Relaxed surfaces of LaSn5 (Pmma)

Miller indices refer to the conventional cell with roughly a = 9.2 Å, b = 9.3 Å, c = 8.0 Å. A slab's termination, or an adsorbate's site, needn't be the most stable one. Unless it was free, the lattice is the bulk crystal's, which may come from another functional.

A (221) slab (16 La and 80 Sn atoms), relaxed in r2SCAN+rVV10 with the first 48 atoms held:
96
Lattice="13.125 0 0 6.5427 17.1632 0 0 0 26.3177" pbc="T T F"
Sn 6.37 6.057 10.919
Sn 10.158 6.06 10.852
Sn 13.132 5.844 11.046
Sn 3.293 5.864 11.098
Sn 9.886 14.408 11.088
Sn 6.6 14.459 11.065
Sn 11.509 10.512 11.227
Sn 16.648 14.469 11.329
Sn 12.861 14.424 11.379
Sn 1.675 2.852 11.608
La 4.959 2.935 11.645
La 11.516 2.937 11.64
La 8.23 11.516 11.645
La 14.788 11.519 11.64
Sn 4.947 11.602 11.678
Sn 6.886 0.029 11.907
Sn 9.641 17.147 11.957
Sn 8.238 3.941 12.059
Sn 9.86 0.046 12.198
Sn 3.329 8.59 12.187
Sn 6.615 8.61 12.24
Sn 6.564 17.158 12.221
Sn 9.589 8.393 12.434
Sn 13.377 8.396 12.367
Sn 10.158 13.387 13.884
Sn 6.37 13.384 13.951
Sn 3.344 4.572 14.12
Sn 13.183 4.623 14.097
Sn 13.132 13.171 14.078
Sn 16.418 13.191 14.13
Sn 4.966 0.676 14.259
Sn 6.318 4.588 14.41
Sn 10.106 4.633 14.361
Sn 14.8 10.179 14.64
La 1.688 1.68 14.677
La 8.245 1.682 14.672
Sn 11.529 1.765 14.71
La 4.959 10.262 14.677
La 11.516 10.264 14.672
Sn 6.886 7.356 14.939
Sn 3.098 7.311 14.989
Sn 8.238 11.268 15.091
Sn 9.86 7.372 15.23
Sn 16.454 15.917 15.219
Sn 13.146 7.321 15.253
Sn 6.615 15.937 15.272
Sn 13.377 15.723 15.399
Sn 9.589 15.72 15.466
Sn 13.237 15.701 7.613
Sn 16.318 15.726 7.722
Sn 10.013 6.901 8.048
Sn 6.489 6.97 8.123
Sn 6.747 15.469 8.219
Sn 9.722 15.465 8.249
Sn 11.476 3.206 8.283
Sn 4.992 3.381 8.346
Sn 13.02 7.051 8.347
Sn 8.19 12.104 8.268
Sn 3.487 7.024 8.353
La 1.663 4.209 8.697
La 4.926 12.754 8.693
La 8.246 4.148 8.788
Sn 9.87 9.724 8.778
Sn 13.24 9.898 8.757
La 11.497 12.728 8.755
Sn 6.688 1.043 9.115
Sn 3.239 1.099 9.096
Sn 6.509 9.737 9.117
Sn 14.744 13.644 9.111
Sn 13.265 1.058 9.201
Sn 16.428 9.775 9.193
Sn 9.719 1.009 9.281
Sn 3.485 3.608 17.036
Sn 13.064 3.559 17.116
Sn 16.444 12.006 17.125
Sn 9.965 3.518 17.222
Sn 6.516 3.574 17.203
Sn 5.003 8.136 17.207
Sn 13.238 12.043 17.201
La 4.958 0.47 17.529
Sn 9.877 12.056 17.539
La 11.541 0.409 17.621
La 14.821 9.027 17.625
La 8.25 9.052 17.563
Sn 6.506 11.882 17.561
Sn 8.212 1.236 17.972
Sn 1.728 1.411 18.034
Sn 11.556 9.677 18.05
Sn 6.726 14.73 17.971
Sn 16.259 14.756 17.964
Sn 10.024 6.316 18.069
Sn 12.999 6.311 18.098
Sn 13.258 14.811 18.195
Sn 9.733 14.879 18.269
Sn 3.429 6.055 18.596
Sn 6.51 6.079 18.704

A (001) slab (8 La and 40 Sn atoms), relaxed in r2SCAN+rVV10:
48
Lattice="9.2667 0 0 0 9.2947 0 0 0 28.7839" pbc="T T F"
Sn 0.015 0 7.567
Sn 4.619 0 7.567
Sn 2.317 2.316 7.577
Sn 6.95 2.338 7.574
Sn 4.642 4.647 7.578
Sn 9.258 4.647 7.578
Sn 2.317 6.979 7.577
Sn 6.95 6.956 7.574
Sn 2.317 0 9.728
Sn 6.95 0 9.709
Sn 2.317 4.647 9.727
Sn 6.95 4.647 9.738
La 0.002 2.323 10.525
La 4.632 2.323 10.525
La 0.002 6.972 10.525
La 4.632 6.972 10.525
Sn 0.083 0 12.964
Sn 4.551 0 12.964
Sn 2.317 2.249 12.966
Sn 6.95 2.407 12.963
Sn 4.716 4.647 12.963
Sn 9.185 4.647 12.963
Sn 6.95 6.888 12.963
Sn 2.317 7.046 12.966
Sn 4.716 0 15.82
Sn 9.184 0 15.82
Sn 6.95 2.249 15.818
Sn 2.317 2.407 15.821
Sn 0.082 4.647 15.821
Sn 4.551 4.647 15.821
Sn 2.317 6.888 15.821
Sn 6.95 7.046 15.818
La 4.635 2.323 18.259
La 9.265 2.323 18.259
La 4.635 6.972 18.259
La 9.265 6.972 18.259
Sn 2.317 4.647 19.046
Sn 2.317 0 19.075
Sn 6.95 0 19.055
Sn 6.95 4.647 19.057
Sn 4.648 0 21.217
Sn 9.252 0 21.217
Sn 2.317 2.338 21.21
Sn 6.95 2.316 21.207
Sn 0.008 4.647 21.206
Sn 4.625 4.647 21.206
Sn 2.317 6.956 21.21
Sn 6.95 6.979 21.207

A (001) slab (12 La and 60 Sn atoms), relaxed in r2SCAN+rVV10:
72
Lattice="9.2667 0 0 0 9.2947 0 0 0 36.7134" pbc="T T F"
Sn 6.95 2.305 7.649
Sn 0.018 4.647 7.647
Sn 4.616 4.647 7.647
Sn 6.95 6.99 7.649
Sn 4.65 0 7.651
Sn 9.25 0 7.651
Sn 2.317 2.34 7.65
Sn 2.317 6.955 7.65
Sn 2.317 0 9.793
Sn 6.95 0 9.801
Sn 2.317 4.647 9.798
Sn 6.95 4.647 9.786
La 0 2.325 10.587
La 4.634 2.325 10.587
La 0 6.97 10.587
La 4.634 6.97 10.587
Sn 0.094 0 12.994
Sn 4.539 0 12.994
Sn 2.317 2.232 12.998
Sn 6.95 2.413 13.001
Sn 4.735 4.647 13.001
Sn 9.166 4.647 13.001
Sn 6.95 6.882 13.001
Sn 2.317 7.063 12.998
Sn 4.814 0 15.841
Sn 9.086 0 15.841
Sn 6.95 2.091 15.839
Sn 2.317 2.512 15.841
Sn 0.231 4.647 15.836
Sn 4.403 4.647 15.836
Sn 2.317 6.783 15.841
Sn 6.95 7.204 15.839
Sn 6.95 4.647 17.608
Sn 2.317 0 17.741
La 0 2.328 18.357
La 4.633 2.328 18.357
La 0 6.967 18.357
La 4.633 6.967 18.357
Sn 6.95 0 18.973
Sn 2.317 4.647 19.105
Sn 0.181 0 20.873
Sn 4.453 0 20.873
Sn 2.317 2.091 20.875
Sn 6.95 2.512 20.872
Sn 4.864 4.647 20.877
Sn 9.036 4.647 20.877
Sn 6.95 6.783 20.872
Sn 2.317 7.204 20.875
Sn 4.728 0 23.719
Sn 9.172 0 23.719
Sn 6.95 2.232 23.715
Sn 2.317 2.413 23.713
Sn 0.101 4.647 23.712
Sn 4.532 4.647 23.712
Sn 2.317 6.882 23.713
Sn 6.95 7.063 23.715
La 0 2.325 26.127
La 4.633 2.325 26.127
La 0 6.97 26.127
La 4.633 6.97 26.127
Sn 2.317 0 26.912
Sn 6.95 0 26.921
Sn 2.317 4.647 26.927
Sn 6.95 4.647 26.915
Sn 0.017 0 29.063
Sn 4.616 0 29.063
Sn 2.317 2.305 29.065
Sn 6.95 2.34 29.063
Sn 4.651 4.647 29.066
Sn 9.249 4.647 29.066
Sn 2.317 6.99 29.065
Sn 6.95 6.955 29.063

A (111) slab (12 La and 60 Sn atoms), relaxed in r2SCAN+rVV10 with the first 24 atoms held:
72
Lattice="12.1963 0 0 5.1554 11.0766 0 0 0 29.6663" pbc="T T F"
Sn 5.988 9.691 12.876
Sn 12.165 3.925 13.227
Sn 1.82 1.456 13.342
Sn 10.4 6.696 13.283
Sn 9.027 9.348 13.405
La 10.561 0.931 13.567
Sn 8.742 3.666 13.627
La 7.041 6.475 13.571
Sn 5.398 3.5 13.883
Sn 3.682 6.303 13.89
Sn 7.106 0.939 14.138
Sn 14.342 8.85 14.173
Sn 14.017 4.828 15.528
Sn 11.936 7.994 15.493
Sn 3.528 2.268 15.783
Sn 10.4 10.542 15.776
Sn 12.381 2.102 16.039
La 10.561 4.837 16.099
La 7.041 10.369 16.095
Sn 7.106 4.312 16.325
Sn 5.055 7.496 16.262
Sn 8.957 1.843 16.439
Sn 15.878 10.148 16.383
Sn 8.094 7.153 16.791
Sn 5.256 7.277 8.016
Sn 15.646 10.058 7.99
Sn 5.914 1.835 8.095
Sn 7.081 4.613 8.082
Sn 8.848 1.59 8.194
Sn 14.437 7.344 8.252
La 3.471 4.217 8.638
Sn 10.76 6.722 8.741
La 12.183 9.768 8.674
Sn 8.838 9.909 8.688
Sn 2.004 1.243 9.125
Sn 12.33 4.209 9.152
Sn 6.989 8.301 10.312
Sn 11.867 0.101 10.368
Sn 10.328 2.695 10.565
Sn 8.729 5.568 10.564
Sn 5.611 5.588 10.687
La 7.02 2.579 11.16
Sn 12.249 7.486 11.197
La 15.732 8.166 11.189
Sn 10.152 10.782 11.178
Sn 3.69 2.376 11.355
Sn 14.118 5.176 11.404
Sn 13.232 10.435 11.734
Sn 13.046 6.41 17.933
Sn 7.004 0.592 18.262
Sn 5.236 3.392 18.311
La 1.906 3.189 18.506
Sn 3.929 6.062 18.488
La 10.546 8.678 18.477
Sn 14.029 9.358 18.469
Sn 3.315 0.18 18.979
Sn 0.197 0.2 19.102
Sn 10.795 3.073 19.101
Sn 9.256 5.667 19.299
Sn 7.093 8.543 19.355
Sn 8.792 1.558 20.514
Sn 6.922 4.525 20.541
Sn 15.518 10.123 20.925
La 5.455 1.551 21.028
Sn 5.244 6.936 20.979
La 14.095 7.077 20.992
Sn 11.841 9.5 21.414
Sn 12.274 4.178 21.472
Sn 1.845 1.155 21.584
Sn 3.012 3.933 21.571
Sn 10.632 6.786 21.677
Sn 8.826 9.568 21.651

A (211) slab (12 La and 60 Sn atoms), relaxed in r2SCAN+rVV10:
72
Lattice="12.2176 0 0 1.9247 15.2131 0 0 0 26.333" pbc="T T F"
Sn 0.363 1.129 7.997
Sn 3.242 1.786 8.006
Sn 7.246 8.625 8.06
Sn 6.958 13.201 8.505
Sn 12.049 5.697 8.602
La 3.663 13.446 8.673
La 8.736 5.809 8.768
Sn 7.989 2.666 8.993
Sn 2.665 10.335 9.108
Sn 10.874 3.089 9.195
Sn 5.593 10.648 9.211
Sn 12.688 13.514 9.214
Sn 5.549 6.39 9.268
Sn 10.86 11.228 9.681
Sn 3.934 3.956 9.837
Sn 8.847 0.199 10.162
La 5.43 0.816 10.393
Sn 3.452 7.889 10.472
La 12.335 8.418 10.502
Sn 1.974 0.992 10.591
Sn 8.966 8.619 10.589
Sn 8.747 12.812 10.822
Sn 1.707 5.436 10.927
Sn 10.597 5.739 11.332
Sn 5.503 13.394 11.256
Sn 2.138 13.622 11.695
Sn 7.225 6.073 11.751
Sn 12.305 2.78 11.925
Sn 7.072 10.279 11.987
Sn 12.447 11.387 12.164
La 8.812 3.135 12.316
Sn 5.424 3.521 12.415
La 3.732 10.797 12.355
Sn 10.662 0.364 12.88
Sn 9.484 15.185 12.853
Sn 5.195 7.778 12.978
Sn 3.801 0.93 13.355
Sn 10.552 8.344 13.453
Sn 1.437 8.736 13.48
Sn 3.571 5.187 13.918
La 12.401 5.572 14.017
La 7.188 13.124 13.978
Sn 10.691 12.534 14.169
Sn 3.849 13.642 14.346
Sn 8.908 5.928 14.408
Sn 1.771 2.634 14.582
Sn 8.783 10.299 14.638
Sn 10.616 2.969 15.001
Sn 5.418 10.527 15.077
Sn 7.289 3.272 15.406
Sn 2.173 11.109 15.511
Sn 0.029 0.089 15.744
Sn 7.022 7.716 15.742
La 8.878 0.29 15.831
Sn 5.544 0.819 15.861
La 3.566 7.892 15.94
Sn 12.367 8.508 16.171
Sn 5.062 4.752 16.496
Sn 12.278 12.693 16.652
Sn 3.446 2.318 17.065
Sn 10.34 5.619 17.138
Sn 10.45 10.407 17.119
Sn 5.328 13.273 17.122
Sn 8.256 13.586 17.225
Sn 1.007 6.042 17.34
La 12.477 2.899 17.565
Sn 9.164 3.011 17.731
La 7.257 10.475 17.66
Sn 3.962 10.72 17.828
Sn 1.75 0.083 18.273
Sn 5.753 6.922 18.327
Sn 8.633 7.579 18.336

A (211) slab (20 La and 100 Sn atoms), relaxed in r2SCAN+rVV10:
120
Lattice="12.2176 0 0 1.9247 15.2131 0 0 0 33.6822" pbc="T T F"
Sn 12.09 1.117 7.595
Sn 7.12 8.695 7.941
Sn 2.731 1.644 8.359
Sn 7.129 13.063 8.437
Sn 11.816 5.678 8.665
La 8.614 5.859 8.702
La 3.791 13.673 8.744
Sn 5.315 10.675 8.94
Sn 12.7 13.875 8.941
Sn 10.605 3.051 9.13
Sn 5.441 6.301 9.077
Sn 7.658 2.799 9.166
Sn 2.277 10.751 9.158
Sn 10.991 11.357 9.491
Sn 3.795 3.955 9.846
Sn 3.573 8.203 10.118
Sn 8.698 0.279 10.19
Sn 8.973 8.959 10.262
La 5.245 0.694 10.414
La 12.4 8.45 10.401
Sn 1.51 5.368 10.839
Sn 8.984 12.955 10.904
Sn 1.796 0.919 11.083
Sn 5.883 12.841 11.157
Sn 2.11 13.636 11.543
Sn 6.927 5.883 11.623
Sn 10.046 6.313 11.567
Sn 12.128 2.994 11.698
Sn 7.247 10.229 12.204
Sn 12.498 11.2 12.201
Sn 5.404 3.4 12.337
La 8.798 3.161 12.35
La 3.677 10.756 12.374
Sn 10.356 0.086 12.763
Sn 2.296 7.699 12.872
Sn 5.491 7.966 12.984
Sn 7.216 0.358 13.055
Sn 3.651 0.783 13.376
Sn 11.085 8.774 13.495
Sn 3.562 5.067 13.893
Sn 10.68 12.799 13.868
La 12.247 5.562 14.058
La 7.277 13.133 14.123
Sn 3.75 13.694 14.135
Sn 11.272 2.348 14.598
Sn 8.903 5.685 14.617
Sn 8.873 10.189 14.726
Sn 2.036 2.676 14.86
Sn 1.711 10.716 15.015
Sn 7.221 3.261 15.245
Sn 7.184 7.804 15.446
Sn 4.839 11.141 15.525
La 8.87 0.339 15.934
La 3.663 7.943 15.93
Sn 1.977 14.918 16.024
Sn 5.481 0.67 16.146
Sn 12.502 8.304 16.113
Sn 5.111 4.793 16.462
Sn 12.401 12.579 16.584
Sn 1.864 5.333 16.8
Sn 9.056 12.943 16.882
Sn 10.737 5.697 17.098
Sn 5.809 13.483 17.22
Sn 3.515 2.393 17.537
Sn 10.636 9.973 17.569
La 12.343 2.725 17.749
Sn 8.944 3.359 17.658
La 7.257 10.334 17.752
Sn 6.082 7.135 18.157
Sn 3.736 10.472 18.236
Sn 3.699 15.016 18.437
Sn 9.209 7.561 18.667
Sn 6.96 0.387 18.822
Sn 2.048 8.087 18.956
Sn 9.942 0.715 19.084
Sn 2.017 12.592 19.065
Sn 7.17 4.582 19.548
La 3.643 5.143 19.56
La 10.891 12.714 19.624
Sn 12.458 5.477 19.814
Sn 7.358 13.209 19.789
Sn 12.053 9.502 20.187
Sn 5.345 2.28 20.306
Sn 1.78 2.706 20.627
Sn 5.43 10.31 20.699
Sn 8.624 10.578 20.811
Sn 10.857 2.977 20.919
La 7.243 7.521 21.308
Sn 5.517 14.876 21.345
La 2.123 15.116 21.332
Sn 10.64 7.076 21.482
Sn 3.673 8.048 21.479
Sn 9.086 0.069 21.984
Sn 8.811 4.64 22.139
Sn 13.092 11.963 22.115
Sn 3.994 12.393 22.06
Sn 5.038 5.436 22.525
Sn 7.199 2.145 22.599
Sn 1.937 5.321 22.778
Sn 9.41 12.908 22.843
La 3.751 2.369 23.269
La 10.738 9.826 23.282
Sn 1.947 9.317 23.42
Sn 12.515 2.784 23.492
Sn 7.348 10.074 23.565
Sn 7.125 14.322 23.837
Sn 12.147 6.92 24.191
Sn 1.338 0.264 24.516
Sn 8.644 7.525 24.524
Sn 10.609 0.012 24.552
Sn 5.48 11.975 24.605
Sn 10.438 4.401 24.741
Sn 5.606 7.601 24.742
La 7.13 4.603 24.939
La 2.306 12.417 24.981
Sn 11.322 12.599 25.018
Sn 3.792 5.214 25.246
Sn 6.264 1.419 25.323
Sn 3.8 9.581 25.741
Sn 9.124 1.947 26.088

A (103) slab (20 La and 100 Sn atoms), relaxed in r2SCAN+rVV10 with the first 72 atoms held:
120
Lattice="9.2947 0 0 0 28.909 0 0 0 31.8616" pbc="T T F"
Sn 0 24.376 12.014
Sn 2.01 14.774 12.136
Sn 7.285 14.774 12.136
Sn 0 2.885 12.589
Sn 4.647 3.271 12.57
La 2.327 22.173 12.737
La 6.967 22.173 12.737
Sn 4.647 12.165 12.904
Sn 0 12.552 12.885
Sn 2.01 0.662 13.338
Sn 7.285 0.662 13.338
Sn 2.356 10.359 13.55
Sn 6.939 10.359 13.55
Sn 0 19.97 13.46
Sn 4.647 15.191 13.597
Sn 0 27.289 13.874
Sn 4.647 8.484 13.954
La 2.327 17.717 14.008
La 6.967 17.717 14.008
Sn 0 8.145 14.141
Sn 4.647 26.95 14.062
Sn 4.647 20.243 14.419
Sn 2.356 25.075 14.466
Sn 6.939 25.075 14.466
Sn 0 15.464 14.556
Sn 2.01 5.863 14.678
Sn 7.285 5.863 14.678
Sn 0 22.882 15.131
Sn 4.647 23.269 15.112
La 2.327 13.261 15.279
La 6.967 13.261 15.279
Sn 4.647 3.254 15.445
Sn 0 3.64 15.426
Sn 2.01 20.66 15.88
Sn 7.285 20.66 15.88
Sn 0 11.058 16.002
Sn 2.356 1.448 16.092
Sn 6.939 1.448 16.092
Sn 4.647 6.279 16.139
Sn 0 18.377 16.416
La 2.327 8.806 16.55
La 6.967 8.806 16.55
Sn 4.647 28.481 16.496
Sn 4.647 18.039 16.604
Sn 0 28.143 16.683
Sn 4.647 11.332 16.96
Sn 2.356 16.164 17.008
Sn 6.939 16.164 17.008
Sn 0 6.553 17.098
Sn 2.01 25.86 17.22
Sn 7.285 25.86 17.22
Sn 0 13.971 17.673
Sn 4.647 14.357 17.654
La 2.327 4.35 17.821
La 6.967 4.35 17.821
Sn 4.647 23.252 17.987
Sn 0 23.638 17.968
Sn 2.01 11.749 18.421
Sn 7.285 11.749 18.421
Sn 0 2.147 18.544
Sn 2.356 21.445 18.633
Sn 6.939 21.445 18.633
Sn 4.647 26.277 18.681
Sn 0 9.466 18.958
Sn 4.647 19.57 19.037
Sn 4.647 9.128 19.146
La 2.327 28.803 19.091
La 6.967 28.803 19.091
Sn 0 19.232 19.225
Sn 4.647 2.421 19.502
Sn 2.356 7.252 19.549
Sn 6.939 7.252 19.549
Sn 4.647 1.414 8.04
Sn 2.597 28.126 8.144
Sn 6.698 28.126 8.144
Sn 4.647 25.829 8.748
Sn 0 25.723 8.982
Sn 2.232 23.823 9.602
Sn 7.062 23.823 9.602
Sn 0 21.67 10.027
Sn 0 28.642 9.951
La 2.346 2.051 10.416
La 6.949 2.051 10.416
Sn 4.647 28.612 10.418
Sn 1.745 19.27 10.901
Sn 7.55 19.27 10.901
Sn 4.647 16.649 11.018
Sn 0 16.861 11.264
Sn 4.647 24.293 11.492
Sn 4.647 19.597 11.64
La 2.326 26.716 11.624
La 6.969 26.716 11.624
Sn 4.647 6.625 11.769
Sn 2.273 5.021 11.898
Sn 7.022 5.021 11.898
Sn 2.237 16.399 19.905
Sn 7.057 16.399 19.905
Sn 0 5.086 20.234
La 2.363 24.345 20.333
La 6.931 24.345 20.333
Sn 0 26.716 20.281
Sn 0 14.369 20.624
Sn 4.647 5.251 20.652
Sn 4.647 17.472 21.183
Sn 2.234 3.05 21.263
Sn 7.061 3.05 21.263
Sn 0 22.328 21.43
La 2.324 19.907 21.523
La 6.971 19.907 21.523
Sn 4.647 26.889 21.473
Sn 0 0.86 21.595
Sn 0 17.41 21.594
Sn 4.647 22.336 21.917
Sn 4.647 1.003 22.116
Sn 1.902 27.56 22.592
Sn 7.393 27.56 22.592
Sn 0 25.158 23.021
Sn 2.108 22.915 23.661
Sn 7.187 22.915 23.661
Sn 0 20.809 23.948

A (013) slab (20 La and 100 Sn atoms), relaxed in r2SCAN+rVV10 with the first 72 atoms held:
120
Lattice="9.2667 0 0 0 28.9897 0 0 0 31.9244" pbc="T T F"
Sn 0.402 20.889 12.205
Sn 4.231 20.889 12.205
Sn 6.95 3.833 12.598
Sn 2.317 4.125 12.836
La 0 13.473 12.783
La 4.633 13.473 12.783
Sn 6.95 23.432 12.905
Sn 2.317 23.058 12.953
Sn 2.317 10.944 13.195
Sn 4.659 6.088 13.279
Sn 9.241 6.088 13.279
Sn 6.95 15.736 13.332
Sn 2.317 15.687 13.507
Sn 6.95 20.479 13.645
Sn 0.026 25.335 13.56
Sn 4.608 25.335 13.56
Sn 2.317 7.991 13.935
Sn 6.95 8.365 13.887
Sn 6.95 27.298 14.004
La 0 17.95 14.056
La 4.633 17.95 14.056
Sn 2.317 27.59 14.242
Sn 5.036 10.534 14.635
Sn 8.864 10.534 14.635
Sn 0.402 0.839 14.747
Sn 4.231 0.839 14.747
Sn 6.95 12.773 15.14
La 0 22.413 15.326
La 4.633 22.413 15.326
Sn 6.95 3.383 15.447
Sn 2.317 13.066 15.378
Sn 2.317 3.009 15.495
Sn 2.317 19.884 15.737
Sn 4.659 15.029 15.822
Sn 9.241 15.029 15.822
Sn 6.95 24.677 15.875
Sn 2.317 24.627 16.05
Sn 0.026 5.285 16.103
Sn 4.608 5.285 16.103
Sn 6.95 0.43 16.187
Sn 6.95 17.305 16.429
Sn 6.95 7.248 16.546
Sn 2.317 16.931 16.477
La 0 26.891 16.599
La 4.633 26.891 16.599
Sn 2.317 7.541 16.784
Sn 5.036 19.475 17.177
Sn 8.864 19.475 17.177
Sn 0.402 9.779 17.29
Sn 4.231 9.779 17.29
Sn 6.95 21.713 17.683
La 0 2.364 17.868
La 4.633 2.364 17.868
Sn 2.317 22.006 17.92
Sn 2.317 11.949 18.038
Sn 6.95 12.323 17.989
Sn 2.317 28.824 18.28
Sn 6.95 4.627 18.417
Sn 4.659 23.969 18.364
Sn 9.241 23.969 18.364
Sn 2.317 4.577 18.592
Sn 0.026 14.226 18.645
Sn 4.608 14.226 18.645
Sn 6.95 9.37 18.729
Sn 2.317 25.872 19.02
Sn 6.95 26.245 18.971
La 0 6.841 19.141
La 4.633 6.841 19.141
Sn 6.95 16.189 19.089
Sn 2.317 16.481 19.326
Sn 5.036 28.415 19.72
Sn 8.864 28.415 19.72
Sn 6.95 5.372 8.017
Sn 4.877 7.56 8.164
Sn 9.023 7.56 8.164
Sn 2.317 9.872 8.55
Sn 6.95 9.728 8.713
Sn 2.317 7.102 10.039
Sn 2.317 14.32 10.005
Sn 0.691 11.815 10.073
Sn 3.943 11.815 10.073
Sn 6.95 14.593 10.245
La 0.05 4.624 10.385
La 4.584 4.624 10.385
Sn 6.95 7.047 10.418
Sn 2.317 2.102 10.712
Sn 4.637 16.429 11.009
Sn 9.263 16.429 11.009
Sn 6.95 11.52 11.183
Sn 6.95 18.361 11.283
Sn 6.95 28.431 11.282
Sn 2.317 18.57 11.483
La 0.013 8.997 11.62
La 4.62 8.997 11.62
Sn 4.957 1.498 12.042
Sn 8.943 1.498 12.042
Sn 0.324 18.816 19.882
Sn 4.31 18.816 19.882
La 4.647 11.317 20.304
La 9.253 11.317 20.304
Sn 6.95 1.744 20.441
Sn 2.317 1.953 20.641
Sn 2.317 20.873 20.642
Sn 2.317 8.794 20.741
Sn 0.003 3.885 20.915
Sn 4.63 3.885 20.915
Sn 6.95 18.212 21.212
Sn 2.317 13.267 21.506
La 4.683 15.69 21.54
La 9.217 15.69 21.54
Sn 2.317 5.721 21.679
Sn 6.95 5.994 21.92
Sn 5.324 8.499 21.851
Sn 8.576 8.499 21.851
Sn 6.95 13.212 21.885
Sn 2.317 10.586 23.211
Sn 6.95 10.442 23.374
Sn 0.244 12.754 23.76
Sn 4.389 12.754 23.76
Sn 2.317 14.942 23.907

A (013) slab (20 La and 100 Sn atoms), relaxed in r2SCAN+rVV10 with the first 42 atoms held:
120
Lattice="9.2667 0 0 0 28.9897 0 0 0 28.2394" pbc="T T F"
Sn 6.95 11.539 11.802
Sn 6.95 28.414 12.044
Sn 2.317 28.041 12.092
La 0 9.01 12.214
La 4.633 9.01 12.214
Sn 6.95 18.358 12.162
Sn 2.317 18.65 12.399
Sn 5.036 1.594 12.792
Sn 8.864 1.594 12.792
Sn 0.402 20.889 12.905
Sn 4.231 20.889 12.905
Sn 6.95 3.833 13.298
Sn 2.317 4.125 13.535
La 0 13.473 13.483
La 4.633 13.473 13.483
Sn 6.95 23.432 13.605
Sn 2.317 23.058 13.653
Sn 2.317 10.944 13.895
Sn 4.659 6.088 13.979
Sn 9.241 6.088 13.979
Sn 6.95 15.736 14.032
Sn 2.317 15.687 14.207
Sn 6.95 20.479 14.345
Sn 0.026 25.335 14.26
Sn 4.608 25.335 14.26
Sn 2.317 7.991 14.635
Sn 6.95 8.365 14.587
Sn 6.95 27.298 14.704
La 0 17.95 14.756
La 4.633 17.95 14.756
Sn 2.317 27.59 14.942
Sn 5.036 10.534 15.335
Sn 8.864 10.534 15.335
Sn 0.402 0.839 15.447
Sn 4.231 0.839 15.447
Sn 6.95 12.773 15.84
La 0 22.413 16.025
La 4.633 22.413 16.025
Sn 6.95 3.383 16.147
Sn 2.317 13.066 16.078
Sn 2.317 3.009 16.195
Sn 2.317 19.884 16.437
Sn 0.041 3.156 7.811
Sn 4.592 3.156 7.811
Sn 6.95 5.325 8.15
Sn 2.317 5.269 8.188
Sn 6.95 15.281 8.158
Sn 2.317 15.402 8.552
La 0.038 24.583 8.672
La 4.596 24.583 8.672
Sn 0.073 7.671 8.783
Sn 4.56 7.671 8.783
Sn 2.317 21.982 8.839
Sn 6.95 26.884 8.82
Sn 4.72 17.15 8.969
Sn 9.18 17.15 8.969
Sn 2.317 26.874 8.986
Sn 6.95 9.849 9.206
Sn 6.95 19.397 9.418
Sn 2.317 18.917 9.461
Sn 6.95 2.62 9.69
Sn 2.317 9.808 9.719
La 0.006 0.098 9.806
La 4.628 0.098 9.806
Sn 2.317 2.58 9.802
Sn 0.129 11.989 9.982
Sn 4.504 11.989 9.982
Sn 4.997 21.552 10.213
Sn 8.903 21.552 10.213
Sn 6.95 7.07 10.764
Sn 6.95 23.786 10.777
Sn 6.95 14.411 10.936
Sn 2.317 6.992 10.963
Sn 2.317 24.139 11.002
La 0 4.601 11.092
La 4.633 4.601 11.092
Sn 2.317 13.989 11.092
Sn 0.016 26.138 11.487
Sn 4.617 26.138 11.487
Sn 0.061 16.355 11.743
Sn 4.573 16.355 11.743
Sn 4.694 15.068 16.497
Sn 9.206 15.068 16.497
Sn 4.65 5.285 16.752
Sn 9.251 5.285 16.752
Sn 6.95 17.435 17.148
La 0 26.822 17.148
La 4.633 26.822 17.148
Sn 6.95 7.284 17.238
Sn 2.317 17.012 17.304
Sn 6.95 24.432 17.277
Sn 2.317 7.637 17.462
Sn 2.317 24.353 17.475
Sn 0.364 9.871 18.026
Sn 4.269 9.871 18.026
Sn 4.762 19.434 18.257
Sn 9.138 19.434 18.257
La 4.639 2.336 18.433
La 9.261 2.336 18.433
Sn 6.95 28.843 18.438
Sn 6.95 21.615 18.52
Sn 2.317 28.803 18.55
Sn 2.317 12.026 18.822
Sn 6.95 12.506 18.779
Sn 2.317 21.574 19.034
Sn 6.95 4.549 19.253
Sn 0.086 14.273 19.27
Sn 4.547 14.273 19.27
Sn 2.317 4.539 19.419
Sn 6.95 9.441 19.4
Sn 4.706 23.752 19.457
Sn 9.194 23.752 19.457
La 4.671 6.84 19.567
La 9.229 6.84 19.567
Sn 6.95 16.021 19.687
Sn 2.317 16.142 20.081
Sn 2.317 26.098 20.09
Sn 6.95 26.154 20.052
Sn 4.675 28.268 20.428
Sn 9.226 28.268 20.428
